Relaxed structures: In0.5625Ga0.4375As/Al0.0625Ga0.9375As0.75Sb0.25 on InP(001)

Each layer is strained to the substrate's lattice, and an alloy is one quasirandom cell.

A superlattice of the two layers (Al2As43Ga33In13Sb5), relaxed in r2SCAN:
96
Lattice="8.3226 0 0 0 8.3226 0 0 0 34.6984" pbc="T T T"
Ga 4.181 4.194 0.717
In 8.312 4.178 0.681
In 4.204 8.294 0.808
In 8.278 8.306 0.786
As 2.169 4.247 2.14
As 6.163 4.167 2.212
As 2.074 8.228 2.32
As 6.247 0.005 2.435
In 2.094 2.135 3.708
Ga 6.225 2.152 3.696
Ga 2.094 6.178 3.664
Ga 6.231 6.179 3.683
As 0.001 6.132 5.035
As 8.211 2.189 5.149
As 4.161 6.144 5.051
As 4.272 2.181 5.172
Ga 4.195 4.202 6.564
Ga 8.286 4.199 6.561
In 4.198 8.286 6.575
In 8.279 8.286 6.579
As 2.082 4.168 7.874
As 6.239 4.266 7.994
As 2.089 0.01 8.089
As 6.225 8.219 8.208
In 6.222 2.144 9.576
In 2.106 2.159 9.566
In 2.102 6.18 9.559
Ga 6.225 6.177 9.562
As 8.218 6.203 10.982
As 0.007 2.102 11.107
As 4.27 6.119 11.071
As 4.161 2.208 11.199
Ga 4.207 4.206 12.64
In 8.283 4.196 12.646
In 4.189 8.285 12.575
In 8.286 8.274 12.581
As 2.18 4.28 14.055
As 2.079 8.202 14.112
As 6.234 0.001 14.2
As 6.147 4.165 14.188
In 2.096 2.096 15.519
Ga 6.213 2.071 15.559
Ga 2.098 6.225 15.561
Ga 6.223 6.255 15.556
As 8.311 6.243 16.917
As 4.247 2.063 17.03
As 8.224 2.076 16.984
As 4.171 6.261 16.961
Ga 4.258 4.18 18.318
Ga 8.22 4.177 18.292
Al 8.308 8.307 18.344
Ga 4.171 8.307 18.396
As 6.255 8.299 19.742
Sb 2.07 4.164 19.764
As 6.248 4.18 19.756
As 2.063 8.318 19.761
Ga 6.252 2.071 21.095
Ga 6.243 6.248 21.139
Ga 2.069 1.992 21.226
Ga 2.073 6.33 21.241
As 4.21 2.061 22.504
As 8.271 2.062 22.556
As 4.202 6.258 22.558
As 8.275 6.257 22.57
Ga 4.264 0.025 23.912
Ga 8.21 0 23.949
Ga 4.247 4.133 23.889
Ga 8.226 4.158 23.933
Sb 2.094 0.016 25.398
As 6.219 0.015 25.384
Sb 2.096 4.14 25.399
As 6.218 4.142 25.381
Ga 6.169 6.254 26.731
Ga 6.233 2.062 26.809
Ga 2.191 6.239 26.929
Ga 2.078 2.078 26.999
As 4.21 2.068 28.277
As 8.266 2.051 28.295
As 4.236 6.257 28.282
Sb 8.281 6.259 28.299
Ga 4.276 4.155 29.622
Ga 4.2 0.013 29.699
Ga 8.201 4.059 29.705
Al 8.302 0.103 29.823
As 2.129 0.029 31.126
Sb 2.1 4.144 31.093
As 6.216 4.134 31.139
As 6.206 0.028 31.16
Ga 6.223 6.238 32.488
Ga 2.136 2.011 32.608
Ga 6.192 2.085 32.561
Ga 2.107 6.324 32.554
As 8.301 6.28 33.831
As 8.315 2.045 33.869
As 4.192 6.183 33.931
As 4.177 2.143 34.02
